Relaxed structures from a DFT study of SiMe3(NEt2) adsorbed on amorphous Al2O3 with 7.2 OH per nm²

They can include metastable forms and reference structures, such as a clean host or a free molecule. Learned potentials proposed many of the starting structures, and made any amorphous part.

A slab (Al36C7H33NO61Si), relaxed in r2SCAN+rVV10 with the first 52 atoms held:
139
Lattice="10.3634 0 0 -0.0736 10.699 0 0 0 33" pbc="T T F"
H 0.559 4.656 5
H 9.607 0.713 5.199
H 5.632 10.403 5.731
O 0.467 5.129 5.829
O 9.748 10.666 5.761
H 9.216 6.821 6.071
O 5.081 10.394 6.52
H 5.85 3.325 6.611
H 1.074 0.032 6.696
O 8.667 6.339 6.703
O 9.895 2.857 6.856
O 7.309 9.059 6.923
O 7.394 1.112 7.008
O 5.21 2.731 7.013
O 2.407 3.369 7.13
Al 9.449 4.684 7.081
Al 1.776 5.05 7.104
O 2.843 6.349 7.106
Al 8.641 10.293 7.097
O 1.708 0.529 7.281
Al 1.059 2.227 7.485
Al 5.694 1.061 7.626
O 7.882 4.029 7.639
O 9.609 8.793 7.656
Al 5.698 9.097 7.78
Al 8.473 2.212 7.85
Al 8.071 7.673 7.858
O 3.776 9.044 8.201
Al 3.864 3.176 8.336
O 0.419 4.942 8.326
O 9.387 0.712 8.424
Al 3.141 7.388 8.432
O 4.031 1.361 8.509
O 6.329 7.542 8.528
Al 2.936 10.63 8.5
O 5.972 10.427 8.972
Al 6.879 4.149 9.114
O 0.801 2.328 9.245
O 5.134 4.168 9.174
Al 10.305 8.272 9.16
O 1.593 7.613 9.329
O 9.011 7.104 9.36
O 7.605 2.534 9.503
O 2.728 4.054 9.619
Al 0.226 0.58 9.739
O 4.096 6.629 9.674
Al 0.954 4.024 9.782
O 1.936 10.629 9.955
O 7.274 5.504 10.122
Al 5.875 6.843 10.183
O 9.971 9.604 10.252
Al 4.009 4.947 10.604
Al 5.885 10.12 10.643
Al 8.891 5.934 10.702
O 10.054 4.549 10.95
Al 8.014 1.815 11.088
Al 1.99 7.268 11.082
O 9.739 1.322 11.21
O 6.372 8.451 11.199
O 4.387 10.533 11.504
O 6.883 0.555 11.579
O 2.479 5.651 11.569
O 5.234 5.973 11.622
O 0.27 7.42 11.663
Al 2.55 10.395 11.687
O 4.521 3.565 11.759
Al 10.092 9.121 11.897
O 2.735 8.533 12.065
O 7.634 3.123 12.179
O 2.309 1.42 12.322
O 8.611 5.923 12.514
O 0.877 10.222 12.534
Al 0.391 1.201 12.714
Al 3.494 2.586 12.815
Al 6.014 3.333 12.78
Al 9.67 4.355 12.806
Al 7.066 8.512 12.883
Al 5.351 0.236 13.043
O 8.817 8.604 12.959
O 0.308 2.916 13.308
Al 2.268 5.353 13.311
Al 5.131 6.144 13.325
O 5.068 1.914 13.495
O 0.548 5.508 13.536
Al 9.957 7.035 13.456
H 1.239 3.245 13.634
O 2.636 3.738 13.787
O 6.49 7.147 13.814
O 6.624 9.999 13.797
O 9.403 0.922 13.933
O 6.045 4.715 13.915
O 3.493 6.567 13.883
Al 2.848 8.334 13.932
O 3.893 9.978 13.913
Al 7.643 5.626 14.102
O 0.986 8.039 14.176
O 8.655 4.131 14.34
Al 8.027 10.688 14.688
Al 9.138 2.502 14.884
O 8.859 6.738 14.946
H 3.921 10.053 14.882
H 0.84 8.345 15.079
H 8.568 7.582 15.347
O 7.626 1.568 15.426
H 4.31 3.834 15.748
O 3.006 8.595 15.702
O 8.466 9.424 15.807
H 4.471 1.431 16.099
H 7.004 1.747 16.209
O 10.183 2.534 16.258
H 3.05 7.825 16.267
H 0.358 3.312 16.4
H 7.423 4.29 16.532
H 5.404 0.007 16.557
H 9.01 9.665 16.559
C 4.074 3.919 16.81
C 4.909 0.906 16.953
H 3.176 3.328 16.998
H 3.826 4.968 16.999
H 6.555 5.614 17.325
H 3.035 10.521 17.395
N 5.97 1.77 17.514
C 6.941 4.598 17.463
C 3.81 0.476 17.916
Si 5.521 3.452 17.883
H 8.683 1.967 18.015
H 7.01 0.057 18.067
H 7.721 4.642 18.224
H 3.26 1.336 18.302
C 6.775 1.034 18.51
H 4.14 10.618 18.763
C 8.07 1.732 18.888
H 6.189 0.832 19.416
H 7.889 2.657 19.438
H 8.65 1.079 19.544
C 5.055 3.644 19.687
H 4.177 3.044 19.937
H 4.81 4.689 19.896
H 5.859 3.356 20.367

A slab (Al36C7H33NO61Si), relaxed in r2SCAN+rVV10 with the first 52 atoms held:
139
Lattice="10.3634 0 0 -0.0736 10.699 0 0 0 33" pbc="T T F"
H 0.559 4.656 5
H 9.607 0.713 5.199
H 5.632 10.403 5.731
O 0.467 5.129 5.829
O 9.748 10.666 5.761
H 9.216 6.821 6.071
O 5.081 10.394 6.52
H 5.85 3.325 6.611
H 1.074 0.032 6.696
O 8.667 6.339 6.703
O 9.895 2.857 6.856
O 7.309 9.059 6.923
O 7.394 1.112 7.008
O 5.21 2.731 7.013
O 2.407 3.369 7.13
Al 9.449 4.684 7.081
Al 1.776 5.05 7.104
O 2.843 6.349 7.106
Al 8.641 10.293 7.097
O 1.708 0.529 7.281
Al 1.059 2.227 7.485
Al 5.694 1.061 7.626
O 7.882 4.029 7.639
O 9.609 8.793 7.656
Al 5.698 9.097 7.78
Al 8.473 2.212 7.85
Al 8.071 7.673 7.858
O 3.776 9.044 8.201
Al 3.864 3.176 8.336
O 0.419 4.942 8.326
O 9.387 0.712 8.424
Al 3.141 7.388 8.432
O 4.031 1.361 8.509
O 6.329 7.542 8.528
Al 2.936 10.63 8.5
O 5.972 10.427 8.972
Al 6.879 4.149 9.114
O 0.801 2.328 9.245
O 5.134 4.168 9.174
Al 10.305 8.272 9.16
O 1.593 7.613 9.329
O 9.011 7.104 9.36
O 7.605 2.534 9.503
O 2.728 4.054 9.619
Al 0.226 0.58 9.739
O 4.096 6.629 9.674
Al 0.954 4.024 9.782
O 1.936 10.629 9.955
O 7.274 5.504 10.122
Al 5.875 6.843 10.183
O 9.971 9.604 10.252
Al 4.009 4.947 10.604
Al 5.883 10.12 10.643
Al 8.892 5.934 10.703
O 10.055 4.547 10.952
Al 8.012 1.816 11.088
Al 1.988 7.269 11.083
O 9.739 1.325 11.207
O 6.371 8.451 11.2
O 4.385 10.533 11.505
O 6.88 0.556 11.579
O 2.478 5.652 11.566
O 5.232 5.974 11.623
O 0.267 7.417 11.659
Al 2.548 10.395 11.687
O 4.519 3.564 11.757
Al 10.093 9.119 11.897
O 2.731 8.534 12.07
O 7.631 3.124 12.177
O 2.307 1.421 12.319
O 8.61 5.92 12.514
O 0.873 10.224 12.536
Al 0.388 1.204 12.71
Al 3.492 2.584 12.81
Al 6.012 3.336 12.776
Al 9.67 4.353 12.81
Al 7.064 8.513 12.884
Al 5.353 0.237 13.043
O 8.815 8.602 12.957
O 0.308 2.915 13.323
Al 2.266 5.354 13.306
Al 5.127 6.146 13.327
O 5.067 1.915 13.493
O 0.547 5.51 13.536
Al 9.953 7.034 13.458
H 1.25 3.248 13.633
O 2.628 3.737 13.776
O 6.487 7.148 13.815
O 6.628 10.004 13.797
O 9.393 0.928 13.92
O 6.041 4.716 13.913
O 3.487 6.568 13.885
Al 2.844 8.337 13.942
O 3.902 9.975 13.917
Al 7.64 5.623 14.102
O 0.977 8.044 14.178
O 8.653 4.125 14.341
Al 8.036 10.682 14.687
Al 9.148 2.5 14.89
O 8.856 6.731 14.944
H 3.932 10.048 14.887
H 0.775 8.451 15.029
H 8.573 7.581 15.344
O 7.645 1.555 15.456
H 4.454 3.23 15.633
O 3.02 8.612 15.706
O 8.514 9.393 15.762
H 7.154 1.724 16.32
O 10.153 2.518 16.293
H 2.93 7.858 16.288
H 4.872 0.959 16.445
H 0.405 3.24 16.415
H 7.36 4.329 16.475
C 4.124 3.498 16.637
H 3.746 4.523 16.578
H 8.923 9.636 16.594
H 3.282 2.852 16.898
H 5.941 10.505 17.099
H 6.425 5.627 17.246
C 5.377 0.657 17.368
C 6.862 4.634 17.397
H 8.888 0.842 17.826
N 6.24 1.788 17.765
Si 5.524 3.408 17.851
H 3.671 10.097 17.956
H 7.636 4.732 18.16
H 7.725 10.214 18.332
C 4.339 0.206 18.386
C 8.223 0.481 18.614
H 3.661 1.021 18.648
C 7.137 1.505 18.902
H 7.622 2.447 19.174
H 4.726 10.538 19.305
H 8.822 0.325 19.513
C 4.914 3.803 19.578
H 4.503 4.816 19.599
H 6.557 1.193 19.781
H 4.123 3.122 19.9
H 5.714 3.762 20.32

A slab (Al36C7H33NO61Si), relaxed in r2SCAN+rVV10 with the first 52 atoms held:
139
Lattice="10.3634 0 0 -0.0736 10.699 0 0 0 33" pbc="T T F"
H 0.559 4.656 5
H 9.607 0.713 5.199
H 5.632 10.403 5.731
O 0.467 5.129 5.829
O 9.748 10.666 5.761
H 9.216 6.821 6.071
O 5.081 10.394 6.52
H 5.85 3.325 6.611
H 1.074 0.032 6.696
O 8.667 6.339 6.703
O 9.895 2.857 6.856
O 7.309 9.059 6.923
O 7.394 1.112 7.008
O 5.21 2.731 7.013
O 2.407 3.369 7.13
Al 9.449 4.684 7.081
Al 1.776 5.05 7.104
O 2.843 6.349 7.106
Al 8.641 10.293 7.097
O 1.708 0.529 7.281
Al 1.059 2.227 7.485
Al 5.694 1.061 7.626
O 7.882 4.029 7.639
O 9.609 8.793 7.656
Al 5.698 9.097 7.78
Al 8.473 2.212 7.85
Al 8.071 7.673 7.858
O 3.776 9.044 8.201
Al 3.864 3.176 8.336
O 0.419 4.942 8.326
O 9.387 0.712 8.424
Al 3.141 7.388 8.432
O 4.031 1.361 8.509
O 6.329 7.542 8.528
Al 2.936 10.63 8.5
O 5.972 10.427 8.972
Al 6.879 4.149 9.114
O 0.801 2.328 9.245
O 5.134 4.168 9.174
Al 10.305 8.272 9.16
O 1.593 7.613 9.329
O 9.011 7.104 9.36
O 7.605 2.534 9.503
O 2.728 4.054 9.619
Al 0.226 0.58 9.739
O 4.096 6.629 9.674
Al 0.954 4.024 9.782
O 1.936 10.629 9.955
O 7.274 5.504 10.122
Al 5.875 6.843 10.183
O 9.971 9.604 10.252
Al 4.009 4.947 10.604
Al 5.89 10.115 10.638
Al 8.895 5.933 10.701
O 10.055 4.55 10.951
Al 8.014 1.815 11.087
Al 1.985 7.266 11.083
O 9.739 1.324 11.208
O 6.378 8.445 11.191
O 4.392 10.525 11.49
O 6.887 0.549 11.581
O 2.478 5.651 11.572
O 5.23 5.977 11.624
O 4.518 3.564 11.748
O 0.259 7.414 11.657
Al 2.555 10.4 11.695
Al 10.1 9.121 11.898
O 2.718 8.537 12.067
O 7.632 3.126 12.172
O 2.317 1.427 12.322
O 8.612 5.919 12.516
O 0.867 10.236 12.548
Al 0.39 1.221 12.712
Al 3.498 2.594 12.82
Al 6.01 3.34 12.761
Al 9.676 4.35 12.814
Al 7.064 8.501 12.871
Al 5.36 0.238 13.026
O 8.815 8.615 12.962
O 0.339 2.934 13.282
Al 2.271 5.357 13.316
Al 5.117 6.151 13.328
O 5.081 1.915 13.478
O 0.55 5.514 13.544
Al 9.951 7.031 13.459
H 1.253 3.254 13.629
O 2.673 3.756 13.807
O 6.486 7.145 13.81
O 6.621 9.983 13.79
O 9.38 0.97 13.926
O 6.038 4.718 13.899
O 3.481 6.588 13.885
Al 2.831 8.35 13.942
O 3.866 10.008 13.88
Al 7.633 5.621 14.088
O 0.957 8.055 14.179
O 8.637 4.117 14.344
Al 8.053 10.649 14.649
H 3.808 10.176 14.834
Al 9.051 2.492 14.935
O 8.849 6.718 14.944
H 0.695 8.577 14.947
H 8.585 7.568 15.351
O 7.586 1.48 15.462
H 3.797 1.557 15.495
O 3.012 8.664 15.693
O 8.635 9.396 15.723
H 5.632 3.839 16.096
H 7.004 1.5 16.287
O 10.089 2.556 16.311
H 2.761 7.972 16.304
C 3.375 1.572 16.502
H 2.502 2.229 16.47
H 0.158 3.39 16.492
H 5.118 10.349 16.48
H 8.976 9.679 16.574
H 3.02 0.57 16.756
C 5.274 3.893 17.126
H 4.469 4.633 17.151
H 6.649 9.902 17.171
C 5.704 10.4 17.4
N 6.045 1.125 17.686
Si 4.649 2.229 17.687
H 8.85 1.041 17.836
H 6.086 4.269 17.754
H 4.84 8.59 18.16
C 4.975 9.622 18.486
C 8.31 0.678 18.713
H 3.985 10.04 18.679
H 8.155 10.287 18.679
C 6.944 1.336 18.841
H 7.087 2.416 18.944
C 3.916 2.398 19.403
H 3.06 3.077 19.366
H 5.532 9.611 19.425
H 8.91 0.926 19.59
H 6.467 1 19.771
H 3.56 1.445 19.8
H 4.629 2.813 20.118

A slab (Al36C7H33NO61Si), relaxed in r2SCAN+rVV10 with the first 52 atoms held:
139
Lattice="10.3634 0 0 -0.0736 10.699 0 0 0 33" pbc="T T F"
H 0.559 4.656 5
H 9.607 0.713 5.199
H 5.632 10.403 5.731
O 0.467 5.129 5.829
O 9.748 10.666 5.761
H 9.216 6.821 6.071
O 5.081 10.394 6.52
H 5.85 3.325 6.611
H 1.074 0.032 6.696
O 8.667 6.339 6.703
O 9.895 2.857 6.856
O 7.309 9.059 6.923
O 7.394 1.112 7.008
O 5.21 2.731 7.013
O 2.407 3.369 7.13
Al 9.449 4.684 7.081
Al 1.776 5.05 7.104
O 2.843 6.349 7.106
Al 8.641 10.293 7.097
O 1.708 0.529 7.281
Al 1.059 2.227 7.485
Al 5.694 1.061 7.626
O 7.882 4.029 7.639
O 9.609 8.793 7.656
Al 5.698 9.097 7.78
Al 8.473 2.212 7.85
Al 8.071 7.673 7.858
O 3.776 9.044 8.201
Al 3.864 3.176 8.336
O 0.419 4.942 8.326
O 9.387 0.712 8.424
Al 3.141 7.388 8.432
O 4.031 1.361 8.509
O 6.329 7.542 8.528
Al 2.936 10.63 8.5
O 5.972 10.427 8.972
Al 6.879 4.149 9.114
O 0.801 2.328 9.245
O 5.134 4.168 9.174
Al 10.305 8.272 9.16
O 1.593 7.613 9.329
O 9.011 7.104 9.36
O 7.605 2.534 9.503
O 2.728 4.054 9.619
Al 0.226 0.58 9.739
O 4.096 6.629 9.674
Al 0.954 4.024 9.782
O 1.936 10.629 9.955
O 7.274 5.504 10.122
Al 5.875 6.843 10.183
O 9.971 9.604 10.252
Al 4.009 4.947 10.604
Al 5.884 10.117 10.641
Al 8.894 5.934 10.701
O 10.055 4.546 10.951
Al 8.012 1.814 11.088
Al 1.988 7.266 11.083
O 9.741 1.329 11.206
O 6.371 8.449 11.198
O 4.387 10.528 11.504
O 6.886 0.547 11.581
O 2.48 5.65 11.572
O 5.233 5.974 11.623
O 0.265 7.413 11.653
Al 2.55 10.399 11.687
O 4.511 3.569 11.764
Al 10.097 9.117 11.897
O 2.727 8.537 12.065
O 7.626 3.124 12.171
O 2.314 1.423 12.329
O 8.612 5.918 12.513
O 0.872 10.229 12.535
Al 0.389 1.209 12.71
Al 3.496 2.588 12.831
Al 6.01 3.338 12.772
Al 9.676 4.351 12.809
Al 7.067 8.509 12.881
Al 5.359 0.232 13.039
O 8.816 8.6 12.952
O 0.321 2.918 13.319
Al 2.271 5.355 13.315
Al 5.127 6.148 13.326
O 5.079 1.91 13.482
O 0.55 5.508 13.535
Al 9.95 7.029 13.452
H 1.254 3.249 13.639
O 2.645 3.744 13.81
O 6.49 7.146 13.813
O 6.632 9.996 13.802
O 9.381 0.942 13.912
O 6.04 4.716 13.911
O 3.489 6.577 13.885
Al 2.838 8.341 13.935
O 3.909 9.965 13.919
Al 7.641 5.618 14.097
O 0.967 8.043 14.159
O 8.653 4.121 14.334
Al 8.042 10.68 14.681
Al 9.13 2.501 14.897
O 8.855 6.724 14.945
H 3.925 10.069 14.885
H 0.79 8.424 15.028
H 8.574 7.572 15.345
O 7.629 1.544 15.461
O 2.955 8.616 15.704
H 4.442 1.635 15.753
O 8.543 9.411 15.768
H 7.129 1.692 16.317
O 10.15 2.509 16.29
H 0.529 3.111 16.326
H 6.659 4.064 16.316
H 2.879 7.848 16.269
H 9.072 9.656 16.528
H 3.096 0.805 16.568
C 3.932 1.498 16.709
H 6.105 9.677 16.753
H 3.501 2.465 16.979
H 8.137 3.986 17.292
C 7.065 4.192 17.322
H 4.611 9.182 17.525
H 6.931 5.235 17.62
C 5.512 9.782 17.666
H 8.004 0.353 18.04
Si 5.084 0.84 18.022
N 6.543 1.836 17.982
H 5.268 3.482 18.247
H 8.615 1.971 18.264
C 6.34 3.265 18.288
C 7.797 1.3 18.546
H 6.093 9.346 18.482
H 6.651 3.477 19.318
H 3.219 0.435 19.584
C 4.192 0.926 19.669
H 4.006 1.959 19.973
C 7.794 1.067 20.052
H 7.089 0.282 20.332
H 8.787 0.76 20.384
H 4.743 0.436 20.474
H 7.527 1.97 20.604

A slab (Al36C7H33NO61Si), relaxed in r2SCAN+rVV10 with the first 52 atoms held:
139
Lattice="10.3634 0 0 -0.0736 10.699 0 0 0 33" pbc="T T F"
H 0.559 4.656 5
H 9.607 0.713 5.199
H 5.632 10.403 5.731
O 0.467 5.129 5.829
O 9.748 10.666 5.761
H 9.216 6.821 6.071
O 5.081 10.394 6.52
H 5.85 3.325 6.611
H 1.074 0.032 6.696
O 8.667 6.339 6.703
O 9.895 2.857 6.856
O 7.309 9.059 6.923
O 7.394 1.112 7.008
O 5.21 2.731 7.013
O 2.407 3.369 7.13
Al 9.449 4.684 7.081
Al 1.776 5.05 7.104
O 2.843 6.349 7.106
Al 8.641 10.293 7.097
O 1.708 0.529 7.281
Al 1.059 2.227 7.485
Al 5.694 1.061 7.626
O 7.882 4.029 7.639
O 9.609 8.793 7.656
Al 5.698 9.097 7.78
Al 8.473 2.212 7.85
Al 8.071 7.673 7.858
O 3.776 9.044 8.201
Al 3.864 3.176 8.336
O 0.419 4.942 8.326
O 9.387 0.712 8.424
Al 3.141 7.388 8.432
O 4.031 1.361 8.509
O 6.329 7.542 8.528
Al 2.936 10.63 8.5
O 5.972 10.427 8.972
Al 6.879 4.149 9.114
O 0.801 2.328 9.245
O 5.134 4.168 9.174
Al 10.305 8.272 9.16
O 1.593 7.613 9.329
O 9.011 7.104 9.36
O 7.605 2.534 9.503
O 2.728 4.054 9.619
Al 0.226 0.58 9.739
O 4.096 6.629 9.674
Al 0.954 4.024 9.782
O 1.936 10.629 9.955
O 7.274 5.504 10.122
Al 5.875 6.843 10.183
O 9.971 9.604 10.252
Al 4.009 4.947 10.604
Al 5.89 10.124 10.645
Al 8.889 5.934 10.704
O 10.051 4.547 10.95
Al 8.024 1.814 11.085
Al 1.991 7.268 11.082
O 9.75 1.324 11.214
O 6.371 8.449 11.195
O 4.391 10.533 11.51
O 6.898 0.552 11.576
O 2.474 5.647 11.563
O 5.234 5.971 11.62
O 0.272 7.426 11.668
Al 2.551 10.394 11.688
O 4.521 3.559 11.755
Al 10.09 9.127 11.897
O 2.738 8.534 12.061
O 7.655 3.124 12.178
O 2.312 1.422 12.328
O 8.609 5.927 12.517
O 0.878 10.221 12.536
Al 0.4 1.201 12.717
Al 3.5 2.586 12.823
Al 6.024 3.332 12.76
Al 9.656 4.354 12.806
Al 7.064 8.5 12.876
O 8.813 8.62 12.959
Al 5.338 0.226 13.057
O 0.302 2.914 13.335
Al 2.267 5.353 13.306
Al 5.136 6.13 13.328
O 5.082 1.912 13.491
O 0.546 5.499 13.528
Al 9.969 7.034 13.453
H 1.239 3.25 13.647
O 2.636 3.737 13.793
O 6.49 7.142 13.817
O 6.618 9.988 13.794
O 9.405 0.925 13.937
O 6.053 4.703 13.893
O 3.498 6.56 13.866
Al 2.852 8.321 13.928
O 3.883 9.979 13.925
Al 7.642 5.629 14.129
O 1 8.031 14.18
O 8.656 4.136 14.353
Al 8.044 10.655 14.655
Al 9.169 2.515 14.876
O 8.88 6.755 14.938
H 3.895 10.023 14.899
H 0.923 8.181 15.132
H 8.6 7.606 15.336
O 7.615 1.561 15.376
O 3.009 8.531 15.706
O 8.495 9.424 15.793
H 4.641 2.869 15.879
H 6.909 1.8 15.977
H 2.242 4.805 16.1
H 3.344 7.774 16.187
O 10.145 2.511 16.29
H 0.402 3.228 16.427
H 6.496 4.182 16.362
H 7.107 5.83 16.417
H 5.699 8.021 16.365
H 9.059 9.673 16.527
C 4.419 2.743 16.942
H 3.559 2.072 17.019
C 6.606 5.05 17.015
C 2.361 5.003 17.167
H 2.219 6.074 17.334
H 5.261 2.247 17.437
N 5.274 5.522 17.359
H 7.08 7.764 17.431
C 6 7.917 17.41
H 1.557 4.492 17.706
H 8.486 4.331 17.799
Si 4.022 4.376 17.764
H 5.799 8.862 17.917
C 5.249 6.787 18.099
C 7.532 4.703 18.177
H 4.199 7.077 18.222
H 7.088 3.925 18.804
H 7.729 5.571 18.809
H 5.644 6.668 19.12
C 3.898 4.12 19.618
H 3.12 3.39 19.856
H 4.836 3.758 20.044
H 3.639 5.048 20.134
